Relaxed point defects in NbS2I5Al (C2/m)

Each is one defect in a periodic cell, named by the atoms that it adds and removes. Nearby atoms may have rearranged, and its site needn't be the most stable one. Unless it was free, the lattice is the bulk crystal's, which may come from another functional.

One interstitial H atom (Al6HI30Nb6S12, charge +1), relaxed in r2SCAN+rVV10:
55
Lattice="0 -12.0129 0 10.7845 -6.0064 0.0241 -2.6827 0 14.1657" pbc="T T T"
Nb 10.765 -7.438 0.03
S 1.824 -11.992 0.863
S 9.008 -11.995 0.877
S 5.418 -5.99 0.851
I 4.877 -14.404 1.64
I 4.887 -9.59 1.647
I 1.281 -8.393 1.643
I 8.49 -15.604 1.687
I 8.47 -8.397 1.664
I 1.293 -3.586 1.653
S 0.179 -11.977 2.029
S 7.357 -11.989 2.034
S 3.776 -5.98 2.019
I 6.888 -14.127 5.247
I 3.327 -8.063 5.246
I -0.365 -2.014 5.246
I 6.868 -9.955 5.286
I -0.265 -5.98 5.34
I 3.286 -3.934 5.272
I 3.365 -11.999 5.504
I -0.2 -9.922 5.487
I 6.94 -6.012 5.457
Al 7.932 -12.043 6.016
Al 4.38 -5.988 6.08
Al 0.87 -12.147 6.209
H 0.419 -9.031 7.074
Al -0.01 -5.914 7.949
Al 7.259 -6.055 8.096
Al 3.713 -12.007 8.16
I 8.28 -12.053 8.674
I 1.052 -8.141 8.668
I 4.7 -6.031 8.719
I 1.124 -12.076 8.815
I 8.311 -15.992 8.933
I 4.779 -14.095 8.886
I 4.754 -9.917 8.919
I 8.359 -8.105 8.908
I 1.227 -4.029 8.902
S 4.311 -12.004 12.139
S 0.701 -6.008 12.124
S 7.891 -6.004 12.158
I 6.778 -14.403 12.521
I -0.404 -9.59 12.506
I 6.788 -9.585 12.535
I 3.177 -8.387 12.486
I 3.191 -3.585 12.514
I -0.409 -2.381 12.503
S 2.659 -11.996 13.296
S -0.944 -5.992 13.291
S 6.248 -5.99 13.324
Nb 0.9 -4.541 14.148
Nb 8.088 -16.553 14.177
Nb 4.488 -13.445 14.177
Nb 4.496 -10.547 14.162
Nb 0.893 -7.439 14.164

One interstitial H atom (Al6HI30Nb6S12, charge -1), loosely relaxed in r2SCAN+rVV10:
55
Lattice="0 -12.0129 0 10.7845 -6.0064 0.0241 -2.6827 0 14.1657" pbc="T T T"
S 1.838 -12.011 0.827
S 5.435 -6.007 0.837
S 9.021 -12.014 0.861
I 8.505 -15.615 1.646
I 4.9 -14.429 1.633
I 4.909 -9.606 1.642
I 1.304 -8.411 1.608
I 8.494 -8.417 1.637
I 1.32 -3.608 1.618
S 0.197 -12.009 1.997
S 7.375 -12.009 2.026
S 3.79 -6.002 2
I -0.202 -9.871 5.153
I 3.356 -8.055 5.216
I 7.024 -5.992 5.18
I 3.381 -3.954 5.222
I -0.209 -2.148 5.155
I 6.869 -14.065 5.309
I 6.891 -9.957 5.32
I -0.238 -5.988 5.43
I 3.138 -11.998 5.548
Al 4.516 -6.012 5.999
Al 7.985 -12.017 6.098
Al 0.146 -12.017 6.377
H 9.392 -6.014 7.064
Al 7.846 -6.014 7.763
Al 3.567 -12.002 8.058
Al 0.116 -5.995 8.068
I 4.999 -6.017 8.519
I 8.34 -12.021 8.737
I 1.212 -8.059 8.837
I 1.253 -3.951 8.836
I 8.316 -15.874 8.948
I 4.709 -14.042 8.9
I 1.048 -12.027 8.903
I 4.71 -9.965 8.906
I 8.295 -8.161 8.975
S 4.315 -12.021 12.122
S 0.733 -6.014 12.098
S 7.918 -6.015 12.117
I 6.783 -14.417 12.499
I -0.385 -9.602 12.477
I 6.803 -9.615 12.509
I 3.195 -8.42 12.484
I 3.212 -3.599 12.488
I -0.396 -2.412 12.472
S 2.671 -12.016 13.288
S -0.913 -6.009 13.262
S 6.273 -6.012 13.281
Nb 8.108 -16.573 14.145
Nb 4.51 -10.567 14.148
Nb 0.915 -7.457 14.14
Nb 0.924 -4.559 14.126
Nb 4.502 -13.464 14.162
Nb 8.103 -7.457 14.159

One interstitial H atom (Al6HI30Nb6S12, atomic moments summing to 0.7 μB), relaxed in r2SCAN+rVV10:
55
Lattice="0 -12.0129 0 10.7845 -6.0064 0.0241 -2.6827 0 14.1657" pbc="T T T"
Nb 0.016 -1.511 0.035
Nb 7.273 -13.462 0.066
Nb 7.281 -10.579 0.064
Nb 3.816 -7.35 0.091
Nb 3.719 -4.492 0.066
S 1.859 -12.058 0.824
S 9.129 -12.026 0.905
S 5.607 -5.85 0.985
I 1.446 -8.48 1.494
I 8.603 -15.58 1.725
I 4.971 -14.35 1.718
I 5.002 -9.6 1.722
I 1.387 -3.611 1.694
I 8.582 -8.491 1.758
S 0.249 -12.021 2.032
S 7.504 -12.025 2.098
S 3.94 -5.898 2.134
I 3.241 -8.068 5.236
I 6.881 -14.073 5.327
I -0.259 -9.943 5.25
I 3.287 -3.912 5.319
I -0.301 -2.059 5.297
I 6.898 -9.947 5.363
I 6.916 -6.013 5.363
I 3.366 -11.988 5.494
I -0.262 -5.987 5.53
Al 4.36 -6.015 6.013
Al 0.799 -12.008 6.079
Al 7.963 -12.023 6.166
Al 7.223 -6.03 8.008
Al 3.638 -12.003 8.139
Al 0.042 -5.994 8.169
I 1.07 -12.025 8.724
I 4.674 -6.048 8.65
I 8.282 -15.957 8.779
I 8.265 -12.03 8.814
I 4.702 -14.076 8.942
I 4.727 -9.946 8.95
I 1.12 -8.074 8.95
I 8.314 -8.057 8.896
I 1.16 -3.933 8.929
I -0.539 -10.089 12.133
S 4.384 -12.018 12.196
S 7.736 -6.126 12.172
S 0.934 -5.937 12.201
I 6.848 -14.454 12.52
I 3.265 -8.454 12.547
I -0.375 -2.403 12.507
I 6.872 -9.668 12.579
I 3.279 -3.534 12.569
H 0.335 -8.638 13.008
S -0.74 -6.004 13.32
S 2.751 -12.017 13.376
S 6.198 -6.104 13.475
Nb 8.109 -16.65 14.142
